Relaxed structures: P42/mnm IrO2(101) on Fm-3m LaMg3(111)

2 cells of IrO2(101) on 2 of LaMg3(111), with [10-1] along [10-1]; the film is strained by +2.3% and −3.5% in the plane and +0.4% along its normal. The learned potential PET-MAD placed the film on the substrate, for up to three pairs of terminations. DFT then relaxed up to 6 Å on each side of the interface, with the rest of the substrate held and the rest of the film rigid, and the same atoms of each slab alone.

The interface (20 Ir, 6 La, 18 Mg and 40 O atoms), relaxed in r2SCAN+rVV10:
84
Lattice="5.2818 0 0 0 9.1483 0 0 0 38.4" pbc="T T F"
Mg 0.001 3.056 6.784
Mg 2.642 7.63 6.784
Mg 0.002 0.007 7.348
Mg 2.642 4.581 7.348
La 2.642 1.533 8.518
La 0.001 6.107 8.518
Mg 0.003 3.056 9.741
Mg 2.644 7.63 9.741
Mg 0.001 0.001 10.715
Mg 2.642 4.575 10.715
Mg 2.641 1.525 11.802
Mg 0 6.099 11.802
La 0 3.049 12.88
La 2.641 7.624 12.88
Mg 0 0 14.417
Mg 2.649 4.559 14.577
Mg 5.276 6.136 14.803
Mg 2.651 1.503 15.125
Mg 0.04 3.088 15.934
Mg 2.61 7.504 16.071
La 5.237 0.531 18.219
La 5.225 5.362 18.392
Mg 2.575 2.624 18.65
Mg 2.544 7.207 19.16
O 4.083 3.611 19.389
O 1.491 4.09 19.441
O 4.066 8.272 19.537
O 1.436 8.77 19.596
Ir 0.368 2.678 20.339
Ir 2.991 0.604 20.419
Ir 3.003 5.043 20.381
Ir 0.322 7.281 20.442
O 4.576 1.343 21.277
O 1.924 1.98 21.29
O 4.578 5.838 21.277
O 1.967 6.526 21.277
O 0.559 3.667 22.386
O 3.226 4.171 22.353
O 0.575 8.254 22.397
O 3.215 8.779 22.375
Ir 4.788 0.506 23.113
Ir 2.134 2.812 23.114
Ir 4.788 5.059 23.114
Ir 2.155 7.382 23.121
O 1.087 1.374 23.918
O 3.727 1.944 23.913
O 1.093 5.939 23.91
O 3.737 6.51 23.912
O 2.347 3.65 24.902
O 4.984 4.247 24.912
O 2.344 8.219 24.91
O 4.981 8.824 24.907
Ir 1.306 0.513 25.699
Ir 3.946 2.799 25.698
Ir 1.306 5.088 25.699
Ir 3.946 7.373 25.698
O 2.881 1.381 26.505
O 0.245 1.925 26.507
O 2.881 5.955 26.505
O 0.245 6.5 26.507
O 4.147 3.637 27.496
O 1.506 4.247 27.498
O 4.147 8.211 27.496
O 1.506 8.822 27.498
Ir 3.121 0.495 28.3
Ir 0.48 2.814 28.3
Ir 3.121 5.069 28.3
Ir 0.48 7.389 28.3
O 4.761 1.316 29.038
O 2.119 1.991 29.04
O 4.761 5.89 29.038
O 2.119 6.565 29.04
O 0.73 3.646 30.102
O 3.372 4.237 30.103
O 0.73 8.22 30.102
O 3.372 8.811 30.103
Ir 5.022 0.62 30.854
Ir 2.383 2.689 30.854
Ir 5.022 5.194 30.854
Ir 2.383 7.263 30.854
O 1.289 1.349 31.643
O 3.931 1.969 31.644
O 1.289 5.923 31.643
O 3.931 6.543 31.644

The strained slab of P42/mnm IrO2(101) alone (20 Ir and 40 O atoms), relaxed in r2SCAN+rVV10:
60
Lattice="5.2818 0 0 0 9.1483 0 0 0 25.6" pbc="T T F"
O 4.033 3.685 6.898
O 1.392 4.262 6.898
O 4.033 8.259 6.898
O 1.392 8.836 6.898
Ir 2.918 0.446 7.657
Ir 0.277 2.925 7.657
Ir 2.918 5.02 7.657
Ir 0.277 7.5 7.657
O 4.554 1.401 8.402
O 1.912 1.971 8.402
O 4.554 5.975 8.401
O 1.913 6.545 8.402
O 0.55 3.646 9.463
O 3.191 4.3 9.464
O 0.55 8.22 9.463
O 3.191 8.874 9.464
Ir 4.809 0.561 10.203
Ir 2.168 2.81 10.203
Ir 4.809 5.135 10.203
Ir 2.168 7.384 10.203
O 1.134 1.383 11.012
O 3.775 1.988 11.012
O 1.134 5.957 11.012
O 3.775 6.562 11.012
O 2.382 3.675 12.003
O 5.022 4.27 12.004
O 2.382 8.249 12.003
O 5.023 8.844 12.003
Ir 1.341 0.542 12.797
Ir 3.982 2.828 12.796
Ir 1.341 5.117 12.797
Ir 3.982 7.402 12.796
O 2.916 1.41 13.603
O 0.281 1.954 13.605
O 2.916 5.984 13.603
O 0.281 6.529 13.605
O 4.182 3.666 14.594
O 1.542 4.277 14.595
O 4.182 8.24 14.594
O 1.542 8.851 14.595
Ir 3.157 0.524 15.398
Ir 0.515 2.844 15.398
Ir 3.157 5.098 15.398
Ir 0.515 7.418 15.398
O 4.796 1.345 16.136
O 2.155 2.02 16.138
O 4.796 5.919 16.136
O 2.155 6.594 16.138
O 0.766 3.675 17.2
O 3.408 4.266 17.201
O 0.766 8.249 17.2
O 3.408 8.84 17.201
Ir 5.058 0.649 17.952
Ir 2.419 2.718 17.951
Ir 5.058 5.223 17.952
Ir 2.419 7.292 17.951
O 1.325 1.378 18.741
O 3.967 1.998 18.742
O 1.325 5.952 18.741
O 3.967 6.572 18.742

The interface (20 Ir, 6 La, 18 Mg and 40 O atoms), relaxed in r2SCAN+rVV10:
84
Lattice="5.2818 0 0 0 9.1483 0 0 0 38.4" pbc="T T F"
Mg 2.645 1.53 6.699
Mg 0.004 6.104 6.699
Mg 0.005 3.052 7.948
Mg 2.646 7.626 7.948
Mg 0.005 0.003 8.226
Mg 2.646 4.577 8.226
La 2.643 1.532 9.782
La 0.002 6.107 9.782
Mg 0.005 3.055 10.982
Mg 2.646 7.629 10.982
Mg 0 0 11.963
Mg 2.641 4.574 11.963
Mg 2.641 1.525 13.041
Mg 0 6.099 13.041
La 0.025 2.923 14.287
La 2.665 7.727 14.367
Mg 2.704 4.581 15.125
Mg 0.093 5.949 15.748
Mg 0.04 9.109 16.068
Mg 2.685 1.603 16.164
La 2.304 4.425 18.523
La 4.929 6.613 18.74
Mg 4.956 1.864 18.784
Mg 2.3 0.044 18.854
O 3.928 3.39 19.609
O 1.13 2.884 19.656
O 1.271 7.71 19.707
O 3.742 8.221 19.759
Ir 0.137 4.418 20.527
Ir 2.758 2.039 20.573
Ir 2.748 6.636 20.57
Ir 0.105 9.088 20.617
O 1.734 5.169 21.414
O 4.379 5.878 21.416
O 1.683 0.688 21.492
O 4.319 1.297 21.488
O 2.976 2.991 22.546
O 0.332 3.51 22.56
O 2.977 7.57 22.559
O 0.338 8.095 22.552
Ir 4.546 2.127 23.297
Ir 1.912 4.379 23.278
Ir 4.559 6.697 23.279
Ir 1.912 8.962 23.295
O 3.491 0.682 24.093
O 0.849 1.255 24.092
O 3.506 5.25 24.075
O 0.864 5.827 24.077
O 4.75 2.954 25.084
O 2.108 3.556 25.078
O 4.749 7.524 25.077
O 2.111 8.125 25.08
Ir 1.071 2.109 25.87
Ir 3.712 4.397 25.871
Ir 1.071 6.684 25.87
Ir 3.712 8.972 25.871
O 0.005 0.691 26.677
O 2.652 1.235 26.679
O 0.005 5.265 26.677
O 2.652 5.81 26.679
O 1.271 2.947 27.668
O 3.913 3.557 27.67
O 1.271 7.521 27.668
O 3.913 8.132 27.67
Ir 2.886 2.124 28.473
Ir 0.246 4.379 28.473
Ir 2.886 6.699 28.473
Ir 0.246 8.953 28.473
O 1.885 0.626 29.21
O 4.526 1.301 29.212
O 1.885 5.2 29.21
O 4.526 5.875 29.212
O 3.137 2.956 30.274
O 0.497 3.547 30.275
O 3.137 7.53 30.274
O 0.497 8.121 30.275
Ir 4.789 1.999 31.026
Ir 2.147 4.504 31.026
Ir 4.789 6.573 31.026
Ir 2.147 9.078 31.026
O 3.695 0.658 31.815
O 1.056 1.279 31.816
O 3.695 5.233 31.815
O 1.056 5.853 31.816
